Relaxed structures from a DFT study of these cases:
- MoCl5 adsorbed on a full inhibitor layer of trimethoxy(propyl)silane (bound by Si(nPr)(OMe)3 + H* → SiC5H13O2* + CH4O; 1.8 per nm²) on TiN(111), with a full layer of O in the places of the next N, and H on one O in three
- the reaction O-H* + MoCl5 → O-MoCl4* + HCl at a full inhibitor layer of trimethoxy(propyl)silane (bound by Si(nPr)(OMe)3 + H* → SiC5H13O2* + CH4O; 1.8 per nm²) on TiN(111), with a full layer of O in the places of the next N, and H on one O in three
- the reaction O-[C5H13O2Si]* + MoCl5 → O-MoCl4* + [C5H13O2Si]Cl at a full inhibitor layer of trimethoxy(propyl)silane (bound by Si(nPr)(OMe)3 + H* → SiC5H13O2* + CH4O; 1.8 per nm²) on TiN(111), with a full layer of O in the places of the next N, and H on one O in three
- MoCl5 adsorbed on a full inhibitor layer of trimethoxy(propyl)silane (bound by Si(nPr)(OMe)3 + H* → SiC5H13O2* + CH4O; 1.8 per nm²), less one molecule per cell, on TiN(111), with a full layer of O in the places of the next N, and H on one O in three
- the reaction O-H* + MoCl5 → O-MoCl4* + HCl at a full inhibitor layer of trimethoxy(propyl)silane (bound by Si(nPr)(OMe)3 + H* → SiC5H13O2* + CH4O; 1.8 per nm²), less one molecule per cell, on TiN(111), with a full layer of O in the places of the next N, and H on one O in three

They can include metastable forms and reference structures, such as a clean host or a free molecule. Learned potentials proposed many of the starting structures, and made any amorphous part.

A slab (C10Cl5H31MoN63O46Si2Ti84, net moment 2 μB), relaxed in r2SCAN+rVV10 with the first 84 atoms held:
242
Lattice="13.6884 0 0 -6.8442 11.8545 0 0 0 27.5" pbc="T T F"
O 4.563 0 6
O 1.629 0.565 6
O 12.385 1.129 6
O 9.452 1.694 6
O 6.518 2.258 6
O 3.585 2.823 6
O 0.652 3.387 6
O -2.281 3.952 6
O 8.474 4.516 6
O 5.541 5.081 6
O 2.607 5.645 6
O -0.326 6.21 6
O -3.259 6.774 6
O 7.496 7.339 6
O 4.563 7.903 6
O 1.63 8.467 6
O -1.304 9.032 6
O -4.237 9.597 6
O 6.518 10.161 6
O 3.585 10.726 6
O 0.652 11.29 6
Ti 9.126 0 6.95
Ti 6.192 0.565 6.95
Ti 3.259 1.129 6.95
Ti 0.326 1.694 6.95
Ti 11.081 2.258 6.95
Ti 8.148 2.823 6.95
Ti 5.215 3.387 6.95
Ti 2.281 3.952 6.95
Ti -0.652 4.516 6.95
Ti 10.103 5.081 6.95
Ti 7.17 5.645 6.95
Ti 4.237 6.21 6.95
Ti 1.304 6.774 6.95
Ti -1.63 7.339 6.95
Ti -4.563 7.903 6.95
Ti 6.192 8.467 6.95
Ti 3.259 9.032 6.95
Ti 0.326 9.597 6.95
Ti -2.607 10.161 6.95
Ti -5.541 10.726 6.95
Ti 5.215 11.29 6.95
N 0 0 8.169
N 10.755 0.565 8.169
N 7.822 1.129 8.169
N 4.889 1.694 8.169
N 1.956 2.258 8.169
N -0.978 2.823 8.169
N 9.777 3.387 8.169
N 6.844 3.952 8.169
N 3.911 4.516 8.169
N 0.978 5.081 8.169
N -1.956 5.645 8.169
N 8.8 6.21 8.169
N 5.866 6.774 8.169
N 2.933 7.339 8.169
N 0 7.903 8.169
N -2.933 8.467 8.169
N 7.822 9.032 8.169
N 4.889 9.597 8.169
N 1.956 10.161 8.169
N -0.978 10.726 8.169
N -3.911 11.29 8.169
Ti 4.563 0 9.389
Ti 1.629 0.565 9.389
Ti 12.385 1.129 9.389
Ti 9.452 1.694 9.389
Ti 6.518 2.258 9.389
Ti 3.585 2.823 9.389
Ti 0.652 3.387 9.389
Ti -2.281 3.952 9.389
Ti 8.474 4.516 9.389
Ti 5.541 5.081 9.389
Ti 2.607 5.645 9.389
Ti -0.326 6.21 9.389
Ti -3.259 6.774 9.389
Ti 7.496 7.339 9.389
Ti 4.563 7.903 9.389
Ti 1.63 8.467 9.389
Ti -1.304 9.032 9.389
Ti -4.237 9.597 9.389
Ti 6.518 10.161 9.389
Ti 3.585 10.726 9.389
Ti 0.652 11.29 9.389
N 6.199 0.563 10.611
N 3.266 1.124 10.617
N 0.323 1.696 10.612
N 11.081 2.253 10.611
N 8.148 2.82 10.615
N 5.218 3.389 10.613
N 2.285 3.948 10.611
N -0.648 4.512 10.607
N 10.107 5.083 10.616
N 7.174 5.65 10.614
N 4.239 6.207 10.61
N 1.304 6.777 10.611
N -1.623 7.339 10.615
N 9.125 7.898 10.614
N 6.194 8.471 10.612
N 3.267 9.031 10.614
N 0.327 9.598 10.611
N -2.606 10.155 10.612
N -5.536 10.727 10.617
N 5.217 11.288 10.616
N 2.28 11.848 10.609
Ti 10.741 0.568 11.841
Ti 7.841 1.124 11.835
Ti 4.906 1.688 11.833
Ti 1.957 2.243 11.813
Ti -0.991 2.827 11.842
Ti 9.779 3.387 11.824
Ti 6.86 3.956 11.835
Ti 3.909 4.517 11.85
Ti 0.989 5.086 11.82
Ti -1.944 5.643 11.839
Ti 5.864 6.785 11.838
Ti 2.938 7.339 11.824
Ti 0.015 7.907 11.84
Ti -2.931 8.461 11.841
Ti 7.827 9.028 11.84
Ti 4.896 9.592 11.85
Ti 1.96 10.147 11.84
Ti -0.979 10.73 11.84
Ti -3.895 11.284 11.84
Ti -6.837 11.851 11.836
Ti 8.804 6.197 11.856
N 1.63 0.569 13.069
N 12.403 1.13 13.055
N 9.457 1.697 13.072
N 6.513 2.256 13.062
N 3.591 2.827 13.06
N 0.662 3.386 13.062
N -2.271 3.944 13.059
N 8.482 4.522 13.067
N 5.543 5.061 13.055
N 2.618 5.638 13.054
N -0.331 6.2 13.059
N -3.265 6.776 13.065
N 7.511 7.33 13.074
N 4.562 7.9 13.074
N 1.621 8.459 13.059
N -1.291 9.018 13.068
N -4.233 9.607 13.071
N 6.505 10.152 13.073
N 3.599 10.722 13.059
N 0.657 11.307 13.066
N -2.291 11.852 13.069
Ti 11.116 2.215 14.245
Ti 8.12 2.853 14.185
Ti 10.164 5.082 14.201
Ti 4.283 6.183 14.24
Ti 1.303 6.715 14.183
Ti 3.217 9.048 14.203
Ti 6.121 0.535 14.273
Ti 3.269 1.184 14.251
Ti 0.34 1.701 14.328
Ti 5.221 3.393 14.341
Ti 2.276 3.951 14.296
Ti -0.642 4.518 14.309
Ti 7.108 5.629 14.258
Ti -1.696 7.314 14.28
Ti -4.554 7.978 14.283
Ti 6.247 8.42 14.267
Ti 0.339 9.662 14.252
Ti -2.564 10.127 14.262
Ti -5.595 10.712 14.255
Ti 5.227 11.355 14.273
Ti 2.328 11.8 14.259
O 0.01 0.02 15.238
O -0.968 2.828 15.236
O 3.914 4.508 15.236
O -2.921 8.462 15.25
O 10.749 0.562 15.264
O 7.827 1.124 15.348
O 4.905 1.702 15.254
O 1.957 2.263 15.251
O 6.857 3.939 15.26
O 0.983 5.08 15.26
O -1.939 5.635 15.267
O 8.811 6.206 15.348
O 5.864 6.771 15.266
O 0.009 7.906 15.34
O 7.822 9.036 15.258
O 1.958 10.148 15.254
O -0.968 10.721 15.253
O 4.888 9.591 15.356
O -3.911 11.287 15.363
O 9.78 3.375 15.487
O 2.927 7.306 15.479
H 8.014 1.319 16.302
H 8.848 5.96 16.308
H 0.298 7.839 16.289
H 4.69 9.459 16.315
H -3.938 11.268 16.373
Si 9.697 3.427 17.155
Si 2.879 7.327 17.155
H 12.064 1.552 17.285
H 2.411 4.336 17.303
H -1.749 4.183 17.368
H 4.656 5.774 17.388
O 8.87 4.794 17.52
O 1.278 7.472 17.544
O 3.597 8.761 17.5
O 8.791 2.105 17.554
H 4.654 3.291 17.566
H 0.373 2.984 17.67
H 6.932 4.119 17.899
C 11.346 3.488 17.975
H 0.32 5.69 18.037
C 3.743 5.922 17.98
Cl 6.484 10.664 18.042
H 7.216 5.87 18.089
C 12.125 2.179 18.177
C 3.024 4.576 18.174
Cl -4.226 7.957 18.199
C 7.632 4.877 18.252
Cl -3.969 11.258 18.308
C 3.996 3.432 18.427
C -0.1 2.451 18.5
C 0.509 6.677 18.462
H 3.559 10.532 18.521
H 3.467 2.491 18.594
H -0.435 7.196 18.626
H 0.459 1.528 18.66
C 3.371 9.478 18.722
C 8.579 1.673 18.905
H 11.208 4.001 18.936
H 4.106 6.307 18.943
H 8.774 0.603 18.959
H 11.666 1.599 18.986
H 2.334 4.651 19.018
H 2.336 9.351 19.047
Mo 8.141 9.556 19.127
H 7.544 1.872 19.187
H 4.617 3.635 19.305
H 7.825 4.763 19.32
H -0.005 3.07 19.397
H 1.034 6.576 19.413
H 4.067 9.132 19.487
H 9.249 2.192 19.594
Cl 6.579 7.925 19.856
Cl -5.085 10.203 21.229

A slab (C10Cl5H31MoN63O46Si2Ti84, net moment 2.7 μB), relaxed in r2SCAN+rVV10 with the first 84 atoms held:
242
Lattice="13.6884 0 0 -6.8442 11.8545 0 0 0 27.5" pbc="T T F"
O 4.563 0 6
O 1.629 0.565 6
O 12.385 1.129 6
O 9.452 1.694 6
O 6.518 2.258 6
O 3.585 2.823 6
O 0.652 3.387 6
O -2.281 3.952 6
O 8.474 4.516 6
O 5.541 5.081 6
O 2.607 5.645 6
O -0.326 6.21 6
O -3.259 6.774 6
O 7.496 7.339 6
O 4.563 7.903 6
O 1.63 8.467 6
O -1.304 9.032 6
O -4.237 9.597 6
O 6.518 10.161 6
O 3.585 10.726 6
O 0.652 11.29 6
Ti 9.126 0 6.95
Ti 6.192 0.565 6.95
Ti 3.259 1.129 6.95
Ti 0.326 1.694 6.95
Ti 11.081 2.258 6.95
Ti 8.148 2.823 6.95
Ti 5.215 3.387 6.95
Ti 2.281 3.952 6.95
Ti -0.652 4.516 6.95
Ti 10.103 5.081 6.95
Ti 7.17 5.645 6.95
Ti 4.237 6.21 6.95
Ti 1.304 6.774 6.95
Ti -1.63 7.339 6.95
Ti -4.563 7.903 6.95
Ti 6.192 8.467 6.95
Ti 3.259 9.032 6.95
Ti 0.326 9.597 6.95
Ti -2.607 10.161 6.95
Ti -5.541 10.726 6.95
Ti 5.215 11.29 6.95
N 0 0 8.169
N 10.755 0.565 8.169
N 7.822 1.129 8.169
N 4.889 1.694 8.169
N 1.956 2.258 8.169
N -0.978 2.823 8.169
N 9.777 3.387 8.169
N 6.844 3.952 8.169
N 3.911 4.516 8.169
N 0.978 5.081 8.169
N -1.956 5.645 8.169
N 8.8 6.21 8.169
N 5.866 6.774 8.169
N 2.933 7.339 8.169
N 0 7.903 8.169
N -2.933 8.467 8.169
N 7.822 9.032 8.169
N 4.889 9.597 8.169
N 1.956 10.161 8.169
N -0.978 10.726 8.169
N -3.911 11.29 8.169
Ti 4.563 0 9.389
Ti 1.629 0.565 9.389
Ti 12.385 1.129 9.389
Ti 9.452 1.694 9.389
Ti 6.518 2.258 9.389
Ti 3.585 2.823 9.389
Ti 0.652 3.387 9.389
Ti -2.281 3.952 9.389
Ti 8.474 4.516 9.389
Ti 5.541 5.081 9.389
Ti 2.607 5.645 9.389
Ti -0.326 6.21 9.389
Ti -3.259 6.774 9.389
Ti 7.496 7.339 9.389
Ti 4.563 7.903 9.389
Ti 1.63 8.467 9.389
Ti -1.304 9.032 9.389
Ti -4.237 9.597 9.389
Ti 6.518 10.161 9.389
Ti 3.585 10.726 9.389
Ti 0.652 11.29 9.389
N 6.201 0.563 10.608
N 3.266 1.126 10.613
N 0.324 1.69 10.611
N 11.082 2.251 10.61
N 8.149 2.822 10.616
N 5.217 3.392 10.611
N 2.279 3.946 10.603
N -0.649 4.512 10.607
N 10.106 5.083 10.616
N 7.173 5.65 10.612
N 4.241 6.209 10.611
N 1.307 6.779 10.611
N -1.624 7.338 10.614
N 9.123 7.899 10.613
N 6.196 8.471 10.615
N 3.27 9.032 10.616
N 0.33 9.597 10.609
N -2.605 10.154 10.61
N -5.536 10.728 10.616
N 5.214 11.288 10.618
N 2.281 11.847 10.609
Ti 10.74 0.568 11.845
Ti 7.844 1.127 11.835
Ti 4.909 1.688 11.827
Ti 1.956 2.248 11.807
Ti -0.988 2.822 11.832
Ti 9.785 3.381 11.817
Ti 6.853 3.954 11.826
Ti 3.894 4.515 11.828
Ti 0.992 5.089 11.818
Ti -1.943 5.637 11.836
Ti 5.862 6.79 11.833
Ti 2.939 7.343 11.826
Ti 0.011 7.908 11.838
Ti -2.933 8.462 11.836
Ti 7.83 9.041 11.833
Ti 1.966 10.146 11.844
Ti -0.975 10.728 11.833
Ti -3.894 11.286 11.828
Ti 6.85 11.84 11.844
Ti 8.8 6.201 11.861
Ti 4.901 9.587 11.864
N 3.594 2.829 13.048
N 2.619 5.637 13.045
N 1.631 0.565 13.062
N 12.404 1.131 13.053
N 9.457 1.697 13.069
N 6.516 2.258 13.056
N 0.658 3.384 13.053
N 11.402 3.953 13.067
N 8.477 4.523 13.064
N 5.559 5.071 13.057
N -0.335 6.202 13.054
N -3.259 6.777 13.059
N 7.506 7.33 13.075
N 4.558 7.904 13.081
N 1.627 8.462 13.065
N -1.287 9.016 13.063
N -4.241 9.594 13.074
N 6.511 10.148 13.082
N 3.602 10.716 13.069
N 0.658 11.306 13.064
N -2.291 11.852 13.055
Ti 3.267 1.182 14.241
Ti 11.115 2.222 14.234
Ti 8.127 2.851 14.179
Ti 4.273 6.18 14.225
Ti 1.302 6.714 14.178
Ti 3.218 9.045 14.241
Ti -2.564 10.129 14.239
Ti 6.122 0.536 14.262
Ti 0.337 1.697 14.328
Ti 5.215 3.388 14.325
Ti 2.276 3.952 14.28
Ti -0.645 4.516 14.295
Ti 10.133 5.127 14.253
Ti -1.7 7.321 14.282
Ti -4.56 7.909 14.317
Ti 6.254 8.431 14.264
Ti 0.337 9.663 14.258
Ti -5.589 10.703 14.263
Ti 5.227 11.354 14.274
Ti 2.329 11.805 14.254
Ti 7.176 5.64 14.362
O 0.021 0.021 15.232
O 4.902 1.702 15.241
O 1.96 2.26 15.238
O -0.962 2.826 15.228
O 3.913 4.503 15.218
O 0.981 5.076 15.248
O 8.799 6.194 15.242
O 5.854 6.747 15.21
O -2.924 8.478 15.24
O -0.974 10.723 15.243
O 10.749 0.572 15.265
O 7.814 1.127 15.336
O 6.847 3.941 15.252
O -1.931 5.635 15.266
O 0.003 7.908 15.33
O 1.952 10.154 15.258
O -3.898 11.301 15.314
O 7.858 9.029 15.382
O 4.896 9.589 15.365
O 9.785 3.377 15.51
O 2.904 7.287 15.484
H 8.013 1.34 16.287
H 0.297 7.802 16.285
H 4.931 9.591 16.35
H -3.891 11.176 16.335
H 12.183 1.395 17.237
Si 9.78 3.253 17.175
H 2.322 4.148 17.208
Si 2.792 7.211 17.167
H -1.68 4.047 17.372
H 4.52 5.606 17.374
O 8.881 1.917 17.534
H 0.485 2.857 17.528
O 1.17 7.338 17.51
H 4.603 3.176 17.573
O 3.477 8.617 17.618
H 10.049 0.199 17.719
O 8.883 4.542 17.718
H 0.306 5.452 17.724
H 9.394 5.96 17.734
C 3.598 5.745 17.949
C 11.446 3.314 17.965
Cl 6.576 7.124 17.952
Cl -3.707 7.188 17.988
Mo 8.031 8.951 18.006
Cl 6.275 10.521 17.955
C 12.273 2.026 18.123
C 2.893 4.392 18.105
Cl -3.902 10.658 18.055
C 0.357 6.406 18.248
H 8.383 0.108 18.349
C 9.27 0.735 18.262
H -0.64 6.838 18.324
C 0.055 2.317 18.374
C 3.882 3.269 18.389
H 0.619 1.392 18.504
H 3.373 2.309 18.496
H 7.133 4.04 18.71
H 11.302 3.791 18.944
H 2.167 4.444 18.919
H 3.955 6.095 18.927
H 11.877 1.436 18.954
C 8.138 4.38 18.952
C 3.548 8.958 19.009
H 3.586 10.043 19.087
H 0.766 6.262 19.248
H 9.623 1.002 19.258
H 0.188 2.93 19.271
H 4.437 3.465 19.311
H 8.091 5.35 19.44
H 4.461 8.549 19.445
H 2.668 8.592 19.548
H 8.631 3.656 19.606
Cl 8.133 8.885 20.31

A slab (C10Cl4H30MoN63O46Si2Ti84, net moment 2.3 μB), relaxed in r2SCAN+rVV10 with the first 84 atoms held:
240
Lattice="13.6884 0 0 -6.8442 11.8545 0 0 0 27.5" pbc="T T F"
O 4.563 0 6
O 1.629 0.565 6
O 12.385 1.129 6
O 9.452 1.694 6
O 6.518 2.258 6
O 3.585 2.823 6
O 0.652 3.387 6
O -2.281 3.952 6
O 8.474 4.516 6
O 5.541 5.081 6
O 2.607 5.645 6
O -0.326 6.21 6
O -3.259 6.774 6
O 7.496 7.339 6
O 4.563 7.903 6
O 1.63 8.467 6
O -1.304 9.032 6
O -4.237 9.597 6
O 6.518 10.161 6
O 3.585 10.726 6
O 0.652 11.29 6
Ti 9.126 0 6.95
Ti 6.192 0.565 6.95
Ti 3.259 1.129 6.95
Ti 0.326 1.694 6.95
Ti 11.081 2.258 6.95
Ti 8.148 2.823 6.95
Ti 5.215 3.387 6.95
Ti 2.281 3.952 6.95
Ti -0.652 4.516 6.95
Ti 10.103 5.081 6.95
Ti 7.17 5.645 6.95
Ti 4.237 6.21 6.95
Ti 1.304 6.774 6.95
Ti -1.63 7.339 6.95
Ti -4.563 7.903 6.95
Ti 6.192 8.467 6.95
Ti 3.259 9.032 6.95
Ti 0.326 9.597 6.95
Ti -2.607 10.161 6.95
Ti -5.541 10.726 6.95
Ti 5.215 11.29 6.95
N 0 0 8.169
N 10.755 0.565 8.169
N 7.822 1.129 8.169
N 4.889 1.694 8.169
N 1.956 2.258 8.169
N -0.978 2.823 8.169
N 9.777 3.387 8.169
N 6.844 3.952 8.169
N 3.911 4.516 8.169
N 0.978 5.081 8.169
N -1.956 5.645 8.169
N 8.8 6.21 8.169
N 5.866 6.774 8.169
N 2.933 7.339 8.169
N 0 7.903 8.169
N -2.933 8.467 8.169
N 7.822 9.032 8.169
N 4.889 9.597 8.169
N 1.956 10.161 8.169
N -0.978 10.726 8.169
N -3.911 11.29 8.169
Ti 4.563 0 9.389
Ti 1.629 0.565 9.389
Ti 12.385 1.129 9.389
Ti 9.452 1.694 9.389
Ti 6.518 2.258 9.389
Ti 3.585 2.823 9.389
Ti 0.652 3.387 9.389
Ti -2.281 3.952 9.389
Ti 8.474 4.516 9.389
Ti 5.541 5.081 9.389
Ti 2.607 5.645 9.389
Ti -0.326 6.21 9.389
Ti -3.259 6.774 9.389
Ti 7.496 7.339 9.389
Ti 4.563 7.903 9.389
Ti 1.63 8.467 9.389
Ti -1.304 9.032 9.389
Ti -4.237 9.597 9.389
Ti 6.518 10.161 9.389
Ti 3.585 10.726 9.389
Ti 0.652 11.29 9.389
N 6.2 0.563 10.608
N 3.266 1.125 10.614
N 0.324 1.689 10.611
N 11.081 2.253 10.61
N 8.149 2.823 10.617
N 5.218 3.391 10.611
N 2.278 3.947 10.602
N -0.649 4.513 10.608
N 10.106 5.085 10.619
N 7.175 5.651 10.612
N 4.243 6.209 10.611
N 1.304 6.778 10.61
N -1.626 7.338 10.617
N 9.123 7.899 10.615
N 6.198 8.472 10.615
N 3.271 9.031 10.614
N 0.327 9.596 10.608
N -2.606 10.153 10.611
N -5.536 10.727 10.618
N 5.216 11.288 10.616
N 2.28 11.848 10.607
Ti 10.738 0.566 11.84
Ti 7.842 1.128 11.835
Ti 4.909 1.687 11.827
Ti 1.957 2.249 11.808
Ti -0.987 2.822 11.832
Ti 9.785 3.383 11.819
Ti 6.853 3.957 11.828
Ti 3.893 4.515 11.829
Ti 0.993 5.089 11.822
Ti -1.942 5.634 11.838
Ti 5.866 6.792 11.834
Ti 2.936 7.339 11.821
Ti 0.009 7.908 11.841
Ti -2.938 8.465 11.843
Ti 7.829 9.039 11.841
Ti 1.962 10.146 11.837
Ti -0.977 10.727 11.835
Ti -3.896 11.284 11.833
Ti 6.85 11.838 11.847
Ti 8.8 6.204 11.871
Ti 4.904 9.587 11.86
N 3.595 2.831 13.047
N 2.619 5.639 13.044
N 1.633 0.567 13.062
N 12.403 1.13 13.05
N 9.456 1.698 13.068
N 6.516 2.257 13.058
N 0.659 3.387 13.054
N 11.4 3.954 13.073
N 8.479 4.522 13.071
N 5.562 5.073 13.056
N -0.334 6.201 13.059
N -3.259 6.773 13.068
N 7.505 7.33 13.08
N 4.561 7.902 13.073
N 1.622 8.46 13.058
N -1.287 9.012 13.065
N -4.241 9.594 13.08
N 6.507 10.149 13.084
N 3.602 10.719 13.059
N 0.656 11.306 13.06
N -2.292 11.853 13.057
Ti 3.269 1.198 14.236
Ti 11.115 2.22 14.233
Ti 8.127 2.85 14.188
Ti 4.281 6.179 14.216
Ti 1.305 6.712 14.179
Ti 3.213 9.051 14.207
Ti -2.557 10.12 14.229
Ti 2.324 11.805 14.244
Ti 6.122 0.535 14.264
Ti 0.34 1.701 14.316
Ti 5.218 3.39 14.324
Ti 2.276 3.957 14.279
Ti -0.642 4.515 14.3
Ti 10.127 5.125 14.274
Ti -1.705 7.318 14.287
Ti -4.561 7.909 14.318
Ti 6.255 8.433 14.264
Ti 0.338 9.666 14.252
Ti -5.591 10.705 14.25
Ti 5.228 11.36 14.271
Ti 7.18 5.643 14.358
O 0.017 0.026 15.232
O 4.901 1.702 15.244
O 1.961 2.263 15.242
O -0.961 2.824 15.228
O 6.842 3.943 15.249
O 3.916 4.508 15.219
O 8.803 6.201 15.25
O 5.846 6.754 15.226
O -0.975 10.722 15.249
O 10.752 0.566 15.261
O 7.813 1.121 15.335
O 0.985 5.079 15.258
O -1.926 5.633 15.271
O 0.012 7.908 15.341
O -2.923 8.467 15.253
O 1.959 10.15 15.256
O -3.897 11.312 15.332
O 7.847 9.055 15.446
O 4.872 9.585 15.357
O 9.782 3.345 15.504
O 2.93 7.304 15.48
H 8.055 1.287 16.289
H 0.301 7.845 16.287
H 4.707 9.478 16.32
H -3.821 11.145 16.301
Si 2.88 7.247 17.149
Si 9.762 3.184 17.176
H 2.487 4.179 17.239
H 12.292 1.477 17.262
H -1.742 4.095 17.335
H 4.648 5.684 17.338
O 8.99 1.75 17.504
H 0.493 3.056 17.528
H 10.333 0.161 17.633
H 4.8 3.272 17.604
O 1.287 7.413 17.563
O 3.637 8.642 17.585
O 8.763 4.348 17.692
H 0.377 5.547 17.778
Cl 7.062 7.038 17.809
Mo 7.92 9.122 17.842
C 3.738 5.812 17.937
Cl -3.607 9.996 17.924
Cl 6.319 10.715 17.904
C 11.433 3.348 17.953
C 12.336 2.121 18.141
C 3.06 4.449 18.126
H 1.812 11.687 18.123
C 9.464 0.564 18.154
C 0.477 6.491 18.314
C 0.095 2.515 18.39
C 4.076 3.354 18.418
H -0.504 6.949 18.435
H 3.589 2.383 18.532
H 0.724 1.638 18.553
H 11.269 3.843 18.92
H 2.341 4.503 18.948
H 4.103 6.18 18.906
H 11.973 1.523 18.981
H 7.189 4.141 19.005
C 8.267 4.308 19.03
C 3.71 8.977 18.978
H 3.735 10.061 19.067
H 9.713 0.781 19.194
H 0.181 3.162 19.268
H 4.625 3.567 19.34
H 0.914 6.316 19.298
H 4.622 8.568 19.416
H 8.47 5.264 19.511
H 2.833 8.6 19.514
H 8.729 3.507 19.618
Cl 7.989 9.022 20.163
